Relaxed structures from a DFT study of the fcc Cu(111) / D513 Pd2Al3(11-20) junction

They can include metastable forms and reference structures, such as a clean host or a free molecule. Learned potentials proposed many of the starting structures, and made any amorphous part.

The stack (45 Al, 98 Cu and 30 Pd atoms), relaxed in r2SCAN under constraints:
173
Lattice="8.852 0 0 0.0036 12.645 0 0 0 33" pbc="T T F"
Cu 1.54 0 6.5
Cu 5.966 0 6.5
Cu 3.753 1.264 6.5
Cu 8.179 1.264 6.5
Cu 1.541 2.529 6.5
Cu 5.967 2.529 6.5
Cu 3.754 3.793 6.5
Cu 8.18 3.793 6.5
Cu 1.541 5.058 6.5
Cu 5.967 5.058 6.5
Cu 3.755 6.322 6.5
Cu 8.181 6.322 6.5
Cu 1.542 7.587 6.5
Cu 5.968 7.587 6.5
Cu 3.755 8.851 6.5
Cu 8.181 8.851 6.5
Cu 1.543 10.116 6.5
Cu 5.969 10.116 6.5
Cu 3.756 11.38 6.5
Cu 8.182 11.38 6.5
Cu 3.002 0 8.557
Cu 7.428 0 8.557
Cu 0.79 1.264 8.557
Cu 5.216 1.264 8.557
Cu 3.003 2.529 8.557
Cu 7.429 2.529 8.557
Cu 0.79 3.793 8.557
Cu 5.216 3.793 8.557
Cu 3.004 5.058 8.557
Cu 7.43 5.058 8.557
Cu 0.791 6.322 8.557
Cu 5.217 6.322 8.557
Cu 3.004 7.587 8.557
Cu 7.43 7.587 8.557
Cu 0.792 8.851 8.557
Cu 5.218 8.851 8.557
Cu 3.005 10.116 8.557
Cu 7.431 10.116 8.557
Cu 0.793 11.38 8.557
Cu 5.219 11.38 8.557
Cu 0.025 0.005 10.59
Cu 2.228 1.27 10.593
Cu 6.663 1.251 10.597
Cu 0.031 2.543 10.6
Cu 4.453 2.51 10.588
Cu 2.252 3.794 10.601
Cu 6.677 3.786 10.596
Cu 4.47 5.05 10.603
Cu 0.04 5.074 10.608
Cu 2.261 6.326 10.603
Cu 6.687 6.327 10.617
Cu 0.052 7.602 10.613
Cu 4.481 7.581 10.628
Cu 6.688 8.849 10.631
Cu 2.263 8.857 10.608
Cu 0.039 10.121 10.611
Cu 4.464 10.106 10.623
Cu 2.259 11.381 10.607
Cu 6.669 11.37 10.604
Cu 4.458 12.63 10.602
Cu 3.646 1.226 12.624
Cu 8.111 1.294 12.628
Cu 5.908 2.512 12.634
Cu 3.728 3.743 12.635
Cu 1.501 5.065 12.646
Cu 5.941 5.064 12.648
Cu 8.107 11.406 12.648
Cu 1.466 12.637 12.634
Cu 1.489 2.546 12.664
Cu 8.127 3.835 12.658
Cu 3.754 6.29 12.671
Cu 8.169 6.383 12.679
Cu 1.544 7.592 12.662
Cu 5.957 7.56 12.721
Cu 3.715 8.831 12.699
Cu 8.153 8.885 12.708
Cu 1.518 10.131 12.655
Cu 5.909 10.112 12.691
Cu 3.712 11.335 12.7
Cu 5.881 12.613 12.664
Cu 5.016 1.247 14.617
Cu 2.973 4.894 14.612
Cu 7.293 0.138 14.681
Cu 0.719 1.298 14.659
Cu 7.329 2.616 14.684
Cu 0.696 3.788 14.737
Cu 5.227 3.863 14.666
Cu 7.392 5.272 14.688
Cu 3.042 7.479 14.707
Cu 5.202 8.8 14.683
Cu 0.851 8.872 14.666
Cu 7.304 10.251 14.743
Cu 0.662 11.362 14.666
Cu 2.85 12.486 14.679
Cu 2.929 2.461 14.811
Cu 0.825 6.351 14.754
Cu 7.456 7.716 14.884
Cu 5.077 11.376 14.927
Al 5.48 6.343 16.398
Al 2.628 10.558 16.495
Al 3.567 0.723 16.789
Al 8.535 2.119 16.824
Al 0.358 5.076 16.819
Al 6.405 9.165 16.82
Pd 1.082 0.003 16.887
Pd 6.012 1.445 16.911
Al 4.244 3.611 16.869
Pd 6.805 4.189 16.885
Pd 2.892 5.757 16.911
Al 1.438 7.857 16.874
Pd 3.96 8.458 16.911
Pd 0.01 9.891 16.874
Al 7.373 11.994 16.949
Al 1.4 1.52 18.946
Pd 3.951 2.114 18.935
Pd 8.817 3.61 18.933
Al 7.232 5.733 18.903
Al 4.337 9.964 18.918
Al 0.551 11.243 18.933
Pd 2.962 12.037 18.949
Al 6.391 2.836 18.964
Al 2.503 4.19 18.951
Pd 0.981 6.331 18.966
Al 3.461 7.054 18.958
Pd 5.881 7.814 18.956
Al 8.419 8.38 18.953
Pd 6.925 10.522 18.966
Al 5.496 12.6 18.963
Al 2.53 10.503 21.047
Pd 0.994 0.005 21.061
Al 3.432 0.739 21.058
Pd 5.863 1.485 21.073
Al 8.421 2.071 21.051
Al 4.342 3.638 21.056
Pd 6.892 4.214 21.066
Al 0.465 4.972 21.063
Pd 2.914 5.7 21.069
Al 5.471 6.283 21.05
Al 1.395 7.858 21.065
Pd 3.942 8.433 21.068
Al 6.383 9.164 21.064
Pd 8.826 9.921 21.069
Al 7.307 12.069 21.062
Al 1.386 1.532 23.173
Pd 3.942 2.108 23.173
Al 6.375 2.854 23.173
Pd 8.809 3.6 23.173
Al 2.512 4.177 23.173
Al 7.289 5.747 23.173
Pd 0.992 6.323 23.173
Al 3.426 7.069 23.173
Pd 5.86 7.815 23.173
Al 8.415 8.392 23.173
Al 4.34 9.962 23.173
Pd 6.895 10.538 23.173
Al 0.476 11.284 23.173
Pd 2.91 12.03 23.173
Al 5.465 12.607 23.173
Pd 0.99 0.001 25.29
Al 3.424 0.747 25.29
Pd 5.858 1.492 25.29
Al 8.413 2.069 25.29
Al 4.338 3.639 25.29
Pd 6.893 4.216 25.29
Al 0.475 4.962 25.29
Pd 2.908 5.707 25.29
Al 5.463 6.284 25.29
Al 1.388 7.854 25.29
Pd 3.943 8.431 25.29
Al 6.377 9.177 25.29
Pd 8.811 9.922 25.29
Al 2.514 10.499 25.29
Al 7.291 12.069 25.29

The stack (48 Al, 100 Cu and 32 Pd atoms), relaxed in r2SCAN under constraints:
180
Lattice="8.852 0 0 0.0036 12.645 0 0 0 33" pbc="T T F"
Cu 1.54 0 6.5
Cu 5.966 0 6.5
Cu 3.753 1.264 6.5
Cu 8.179 1.264 6.5
Cu 1.541 2.529 6.5
Cu 5.967 2.529 6.5
Cu 3.754 3.793 6.5
Cu 8.18 3.793 6.5
Cu 1.541 5.058 6.5
Cu 5.967 5.058 6.5
Cu 3.755 6.322 6.5
Cu 8.181 6.322 6.5
Cu 1.542 7.587 6.5
Cu 5.968 7.587 6.5
Cu 3.755 8.851 6.5
Cu 8.181 8.851 6.5
Cu 1.543 10.116 6.5
Cu 5.969 10.116 6.5
Cu 3.756 11.38 6.5
Cu 8.182 11.38 6.5
Cu 3.002 0 8.557
Cu 7.428 0 8.557
Cu 0.79 1.264 8.557
Cu 5.216 1.264 8.557
Cu 3.003 2.529 8.557
Cu 7.429 2.529 8.557
Cu 0.79 3.793 8.557
Cu 5.216 3.793 8.557
Cu 3.004 5.058 8.557
Cu 7.43 5.058 8.557
Cu 0.791 6.322 8.557
Cu 5.217 6.322 8.557
Cu 3.004 7.587 8.557
Cu 7.43 7.587 8.557
Cu 0.792 8.851 8.557
Cu 5.218 8.851 8.557
Cu 3.005 10.116 8.557
Cu 7.431 10.116 8.557
Cu 0.793 11.38 8.557
Cu 5.219 11.38 8.557
Cu 0.037 0.006 10.611
Cu 4.48 0.002 10.601
Cu 2.26 1.25 10.603
Cu 6.687 1.275 10.613
Cu 0.047 2.533 10.616
Cu 4.469 2.53 10.603
Cu 2.259 3.786 10.609
Cu 6.686 3.8 10.611
Cu 0.042 5.06 10.614
Cu 4.482 5.055 10.592
Cu 2.248 6.313 10.589
Cu 6.691 6.333 10.604
Cu 0.043 7.586 10.61
Cu 4.481 7.589 10.59
Cu 2.258 8.843 10.605
Cu 6.695 8.875 10.598
Cu 0.051 10.126 10.62
Cu 4.48 10.115 10.603
Cu 2.265 11.369 10.603
Cu 6.692 11.394 10.618
Cu 3.712 6.329 12.596
Cu 5.968 7.65 12.633
Cu 3.742 8.847 12.648
Cu 3.752 11.389 12.64
Cu 5.95 0.038 12.681
Cu 3.735 1.265 12.656
Cu 8.155 1.285 12.68
Cu 1.536 2.493 12.655
Cu 5.924 2.56 12.67
Cu 3.74 3.815 12.654
Cu 8.145 3.814 12.685
Cu 1.501 5.034 12.668
Cu 5.962 5.093 12.663
Cu 8.152 6.323 12.693
Cu 1.506 7.55 12.657
Cu 8.166 8.859 12.666
Cu 1.525 10.1 12.677
Cu 5.946 10.155 12.684
Cu 8.155 11.391 12.702
Cu 1.495 12.611 12.653
Cu 5.145 6.458 14.571
Cu 0.816 1.195 14.741
Cu 7.356 2.543 14.709
Cu 3.057 2.578 14.707
Cu 0.789 3.663 14.7
Cu 5.217 3.931 14.747
Cu 2.973 5.103 14.685
Cu 2.948 7.597 14.682
Cu 7.417 7.588 14.732
Cu 0.824 8.758 14.698
Cu 5.164 8.933 14.747
Cu 7.386 10.061 14.736
Cu 3.038 10.163 14.677
Cu 2.924 12.633 14.652
Cu 7.426 0.047 14.754
Cu 5.156 1.328 14.761
Cu 7.407 5.07 14.836
Cu 0.744 6.214 14.791
Cu 0.732 11.252 14.814
Cu 5.222 11.504 14.752
Al 8.326 1.565 16.761
Al 4.586 2.792 16.83
Al 5.596 5.742 16.761
Al 7.534 11.322 16.814
Al 3.678 0.043 16.926
Al 1.982 2.222 16.85
Al 0.536 4.514 16.92
Al 1.645 7.204 16.916
Al 6.519 8.57 16.879
Pd 4.092 7.823 17.017
Al 2.532 9.898 17.044
Pd 8.021 6.544 17.147
Pd 0.101 9.274 17.076
Pd 6.077 0.697 17.223
Pd 6.945 3.682 17.172
Pd 5.026 10.576 17.155
Pd 1.157 12.29 17.206
Pd 3.13 4.894 17.253
Al 8.087 0.053 19.1
Pd 0.141 2.873 19.072
Al 4.983 4.453 19.092
Al 3.406 6.713 19.138
Pd 4.12 1.542 19.175
Al 6.538 2.245 19.202
Pd 1.14 5.702 19.19
Pd 5.985 7.097 19.15
Pd 7.081 9.972 19.183
Al 0.785 10.452 19.159
Pd 3.086 11.391 19.194
Al 2.536 3.519 19.343
Al 7.564 5.113 19.282
Al 8.599 7.826 19.259
Al 4.499 9.267 19.254
Al 5.523 11.944 19.329
Al 1.717 0.919 19.371
Al 3.617 0.096 21.347
Pd 6.079 0.851 21.325
Pd 7.049 3.606 21.326
Al 0.639 4.36 21.329
Pd 3.147 5.086 21.268
Pd 4.111 7.816 21.332
Al 6.551 8.547 21.294
Pd 0.147 9.28 21.338
Pd 1.113 12.014 21.295
Al 8.611 1.504 21.405
Al 4.505 2.961 21.407
Al 5.686 5.725 21.417
Al 1.56 7.212 21.352
Al 2.694 9.885 21.352
Al 7.433 11.374 21.418
Al 1.572 0.909 23.453
Pd 4.127 1.485 23.453
Al 6.561 2.231 23.453
Pd 0.143 2.977 23.453
Al 2.698 3.554 23.453
Al 7.474 5.124 23.453
Pd 1.178 5.7 23.453
Al 3.611 6.446 23.453
Pd 6.045 7.192 23.453
Al 8.6 7.769 23.453
Al 4.525 9.338 23.453
Pd 7.08 9.915 23.453
Al 0.662 10.661 23.453
Pd 3.096 11.407 23.453
Al 5.651 11.984 23.453
Al 3.61 0.124 25.57
Pd 6.043 0.869 25.57
Al 8.598 1.446 25.57
Al 4.523 3.016 25.57
Pd 7.078 3.593 25.57
Al 0.66 4.339 25.57
Pd 3.094 5.084 25.57
Al 5.649 5.661 25.57
Al 1.574 7.231 25.57
Pd 4.129 7.808 25.57
Al 6.563 8.554 25.57
Pd 0.144 9.299 25.57
Al 2.7 9.876 25.57
Al 7.476 11.446 25.57
Pd 1.179 12.023 25.57

One of the parted halves (100 Cu atoms), relaxed in r2SCAN with the first 40 atoms held:
100
Lattice="8.852 0 0 0.0036 12.645 0 0 0 33" pbc="T T F"
Cu 1.54 0 6.5
Cu 5.966 0 6.5
Cu 3.753 1.264 6.5
Cu 8.179 1.264 6.5
Cu 1.541 2.529 6.5
Cu 5.967 2.529 6.5
Cu 3.754 3.793 6.5
Cu 8.18 3.793 6.5
Cu 1.541 5.058 6.5
Cu 5.967 5.058 6.5
Cu 3.755 6.322 6.5
Cu 8.181 6.322 6.5
Cu 1.542 7.587 6.5
Cu 5.968 7.587 6.5
Cu 3.755 8.851 6.5
Cu 8.181 8.851 6.5
Cu 1.543 10.116 6.5
Cu 5.969 10.116 6.5
Cu 3.756 11.38 6.5
Cu 8.182 11.38 6.5
Cu 3.002 0 8.557
Cu 7.428 0 8.557
Cu 0.79 1.264 8.557
Cu 5.216 1.264 8.557
Cu 3.003 2.529 8.557
Cu 7.429 2.529 8.557
Cu 0.79 3.793 8.557
Cu 5.216 3.793 8.557
Cu 3.004 5.058 8.557
Cu 7.43 5.058 8.557
Cu 0.791 6.322 8.557
Cu 5.217 6.322 8.557
Cu 3.004 7.587 8.557
Cu 7.43 7.587 8.557
Cu 0.792 8.851 8.557
Cu 5.218 8.851 8.557
Cu 3.005 10.116 8.557
Cu 7.431 10.116 8.557
Cu 0.793 11.38 8.557
Cu 5.219 11.38 8.557
Cu 0.041 0.001 10.608
Cu 4.467 0.001 10.608
Cu 2.254 1.266 10.609
Cu 6.68 1.266 10.608
Cu 0.042 2.53 10.608
Cu 4.468 2.531 10.608
Cu 2.255 3.795 10.608
Cu 6.681 3.795 10.609
Cu 0.042 5.059 10.609
Cu 4.468 5.059 10.609
Cu 2.255 6.323 10.609
Cu 6.681 6.324 10.609
Cu 0.043 7.588 10.608
Cu 4.468 7.588 10.608
Cu 2.256 8.852 10.608
Cu 6.682 8.853 10.608
Cu 0.043 10.117 10.608
Cu 4.469 10.117 10.608
Cu 2.257 11.382 10.608
Cu 6.683 11.382 10.608
Cu 1.506 0.002 12.66
Cu 5.932 0.002 12.661
Cu 3.72 1.267 12.661
Cu 8.146 1.266 12.661
Cu 1.507 2.531 12.661
Cu 5.933 2.531 12.661
Cu 3.72 3.796 12.662
Cu 8.146 3.795 12.661
Cu 1.507 5.059 12.662
Cu 5.933 5.06 12.661
Cu 3.72 6.324 12.661
Cu 8.146 6.325 12.661
Cu 1.508 7.589 12.661
Cu 5.933 7.589 12.661
Cu 3.721 8.854 12.661
Cu 8.147 8.853 12.661
Cu 1.509 10.118 12.661
Cu 5.935 10.118 12.661
Cu 3.722 11.383 12.661
Cu 8.148 11.382 12.66
Cu 2.967 0.007 14.695
Cu 7.392 0.007 14.695
Cu 0.754 1.271 14.695
Cu 5.18 1.271 14.695
Cu 2.967 2.536 14.696
Cu 7.394 2.536 14.695
Cu 0.755 3.8 14.697
Cu 5.181 3.8 14.695
Cu 2.968 5.065 14.697
Cu 7.394 5.065 14.694
Cu 0.756 6.33 14.696
Cu 5.181 6.329 14.695
Cu 2.969 7.594 14.695
Cu 7.394 7.593 14.695
Cu 0.756 8.858 14.695
Cu 5.182 8.858 14.695
Cu 2.969 10.123 14.695
Cu 7.395 10.123 14.695
Cu 0.756 11.388 14.694
Cu 5.183 11.387 14.695

One of the parted halves (45 Al and 30 Pd atoms), relaxed in r2SCAN with the first 30 atoms held:
75
Lattice="8.852 0 0 0.0036 12.645 0 0 0 33" pbc="T T F"
Al 7.224 0.92 23.25
Pd 0.927 1.496 23.25
Al 3.361 2.242 23.25
Pd 5.795 2.988 23.25
Al 8.35 3.565 23.25
Al 4.275 5.135 23.25
Pd 6.83 5.711 23.25
Al 0.412 6.457 23.25
Pd 2.845 7.203 23.25
Al 5.4 7.78 23.25
Al 1.325 9.35 23.25
Pd 3.88 9.926 23.25
Al 6.314 10.672 23.25
Pd 8.748 11.418 23.25
Al 2.451 11.995 23.25
Al 0.41 0.135 25.367
Pd 2.843 0.88 25.367
Al 5.399 1.457 25.367
Al 1.323 3.027 25.367
Pd 3.878 3.604 25.367
Al 6.312 4.35 25.367
Pd 8.746 5.095 25.367
Al 2.449 5.672 25.367
Al 7.226 7.242 25.367
Pd 0.929 7.819 25.367
Al 3.363 8.565 25.367
Pd 5.797 9.31 25.367
Al 8.352 9.887 25.367
Al 4.276 11.457 25.367
Pd 6.832 12.034 25.367
Al 0.412 0.135 16.884
Al 6.314 4.35 16.884
Al 3.363 8.565 16.884
Pd 2.814 0.888 16.964
Al 5.344 1.425 16.961
Al 1.382 3.059 16.961
Pd 3.912 3.596 16.964
Pd 8.715 5.102 16.965
Al 2.394 5.639 16.961
Al 7.283 7.273 16.96
Pd 0.962 7.811 16.963
Pd 5.766 9.317 16.965
Al 8.296 9.853 16.961
Al 4.335 11.49 16.96
Pd 6.865 12.027 16.964
Al 7.224 0.911 18.981
Al 3.362 2.243 19.009
Al 8.352 3.572 18.981
Al 4.275 5.127 18.981
Al 0.412 6.458 19.008
Al 5.402 7.788 18.981
Al 1.326 9.342 18.979
Al 6.315 10.672 19.008
Al 2.453 12.003 18.98
Pd 0.908 1.496 19.086
Pd 5.817 2.988 19.086
Pd 6.81 5.711 19.086
Pd 2.867 7.203 19.086
Pd 3.86 9.926 19.085
Pd 8.769 11.418 19.085
Pd 2.856 0.878 21.139
Al 5.403 1.451 21.138
Al 1.32 3.034 21.138
Pd 3.867 3.607 21.139
Pd 8.759 5.093 21.139
Al 2.454 5.666 21.138
Al 7.222 7.248 21.138
Pd 0.917 7.822 21.139
Pd 5.809 9.308 21.139
Al 8.356 9.881 21.138
Al 4.273 11.463 21.138
Pd 6.82 12.036 21.139
Al 0.41 0.134 21.158
Al 6.313 4.349 21.159
Al 3.363 8.565 21.159
